Relaxed structures: In0.6875Ga0.3125P/In0.4375Al0.4375Ga0.125As0.5P0.5 on In0.6875Ga0.3125P(110)

Each layer is strained to the substrate's lattice, and an alloy is one quasirandom cell.

Bulk In0.4375Al0.4375Ga0.125As0.5P0.5, strained in its (110) plane (7 Al, 8 As, 2 Ga, 7 In and 8 P atoms), relaxed in r2SCAN+rVV10:
32
Lattice="8.1232 0 0 0 11.488 0 0 0 8.1171" pbc="T T T"
As 2.015 4.283 0.994
In 8.081 5.846 0.998
As 6.013 9.94 0.993
Al 4.045 11.425 0.993
As 6.114 4.159 1.107
In 4.105 5.796 1.06
P 2.113 10.054 1.106
In 0.007 11.482 1.051
As 4.158 1.32 3.068
In 2.006 2.846 3.143
Al 6.13 2.792 3.106
As 0.015 7.341 3.149
Al 2.046 8.746 3.088
Al 6.081 8.689 3.135
P 8.033 1.402 3.181
As 4.046 7.32 3.177
As 6.091 4.379 4.977
Al 4.034 5.755 5.047
P 2.018 10.182 4.975
P 2.021 4.487 5.089
Ga 0.014 5.812 5.089
P 6.104 10.081 5.078
Al 4.083 11.395 5.092
Al 8.098 11.437 5.051
P 0.013 1.293 6.981
In 2.048 2.796 6.996
In 6.073 2.752 7.039
As 4.156 7.203 6.992
P 8.033 7.235 6.991
Ga 6.128 8.64 6.991
P 4.044 1.207 7.08
In 2.005 8.689 7.054

A superlattice of the two layers (14 Al, 16 As, 14 Ga, 36 In and 48 P atoms), relaxed in r2SCAN:
128
Lattice="8.1232 0 0 0 11.488 0 0 0 32.4808" pbc="T T T"
In 8.083 5.763 0.939
In 4.101 11.412 0.931
P 6.104 4.206 1.002
P 2.016 4.289 1.023
P 6.098 9.842 1.01
P 2.03 9.996 1
In 4.099 5.735 1.091
In 8.088 11.428 1.054
P 4.067 1.352 3.022
P 8.025 7.228 2.997
In 2.029 2.843 3.1
In 6.097 2.838 3.124
In 2.033 8.587 3.095
Ga 6.103 8.587 3.07
P 8.12 1.306 3.214
P 4.167 7.192 3.182
P 2.142 4.44 5.078
P 5.993 4.416 5.109
Ga 4.087 5.829 5.122
In 8.114 5.806 5.08
P 6.189 9.935 5.075
In 4.078 11.37 5.079
Ga 8.106 11.372 5.121
P 1.933 10.013 5.193
P 8.113 1.318 7.01
P 4.063 7.278 7.022
P 4.069 1.373 7.108
In 6.095 2.846 7.083
In 2.028 2.853 7.063
P 0.004 7.325 7.104
Ga 2.028 8.606 7.096
Ga 6.099 8.596 7.077
P 2.023 4.312 9.131
P 6.105 4.277 9.15
In 4.083 5.799 9.125
In 8.107 5.797 9.123
P 6.085 9.834 9.138
P 2.041 9.91 9.069
In 4.083 11.383 9.149
In 8.105 11.386 9.134
P 4.061 1.361 11.214
In 2.028 2.857 11.2
In 6.098 2.852 11.241
P 8.023 7.224 11.197
In 2.033 8.58 11.229
Ga 6.099 8.58 11.19
P 0.004 1.301 11.283
P 4.166 7.187 11.273
P 2.144 4.436 13.19
Ga 4.083 5.825 13.215
P 6.186 9.955 13.159
Ga 8.106 11.378 13.204
P 5.984 4.396 13.263
In 8.111 5.798 13.276
P 1.932 10.028 13.316
In 4.078 11.38 13.269
P 8.115 1.321 15.083
In 2.046 2.811 15.137
P 4.063 7.312 15.091
Ga 6.089 8.628 15.147
In 6.068 2.802 15.226
P 0.005 7.383 15.262
Ga 2.04 8.663 15.251
P 4.053 1.288 15.373
As 2.018 4.327 17.234
In 4.084 5.882 17.209
As 5.997 9.956 17.249
In 0.024 11.459 17.246
In 8.103 5.901 17.306
P 2.122 9.988 17.265
Al 4.027 11.417 17.297
As 6.107 4.255 17.366
As 4.152 1.344 19.335
Al 6.128 2.819 19.327
Al 2.05 8.766 19.312
P 8.034 1.413 19.375
In 2.005 2.872 19.376
As 4.044 7.335 19.392
As 0.016 7.382 19.444
Al 6.075 8.709 19.39
As 6.092 4.392 21.211
P 2.02 10.214 21.192
P 2.018 4.505 21.332
Ga 0.013 5.831 21.349
Al 4.034 5.77 21.269
P 6.101 10.111 21.325
Al 4.082 11.424 21.346
Al 8.097 11.47 21.272
P 0.014 1.315 23.214
In 2.046 2.822 23.248
As 4.157 7.221 23.218
P 8.031 7.258 23.24
Ga 6.127 8.665 23.236
P 4.043 1.236 23.321
In 6.073 2.775 23.273
In 2.005 8.71 23.269
Al 4.045 11.444 25.332
In 0.004 0.013 25.405
As 2.015 4.307 25.369
In 4.105 5.824 25.42
In 8.081 5.871 25.359
As 6.009 9.96 25.362
P 2.114 10.075 25.438
As 6.115 4.184 25.456
As 4.161 1.336 27.387
Al 6.13 2.807 27.446
Al 2.047 8.781 27.426
P 8.031 1.415 27.547
In 2.009 2.86 27.517
As 4.043 7.35 27.545
As 0.017 7.383 27.491
Al 6.079 8.72 27.516
As 6.093 4.414 29.293
P 2.016 10.209 29.316
Ga 0.008 5.836 29.403
Al 4.033 5.778 29.416
Al 4.085 11.424 29.405
Al 8.093 11.467 29.434
P 2.011 4.512 29.459
P 6.102 10.093 29.485
P 4.052 1.337 31.296
P 8.025 7.203 31.325
In 1.988 8.649 31.341
P 0.003 1.319 31.381
In 6.094 2.824 31.37
In 2.022 2.865 31.412
As 4.155 7.19 31.395
Ga 6.134 8.631 31.41
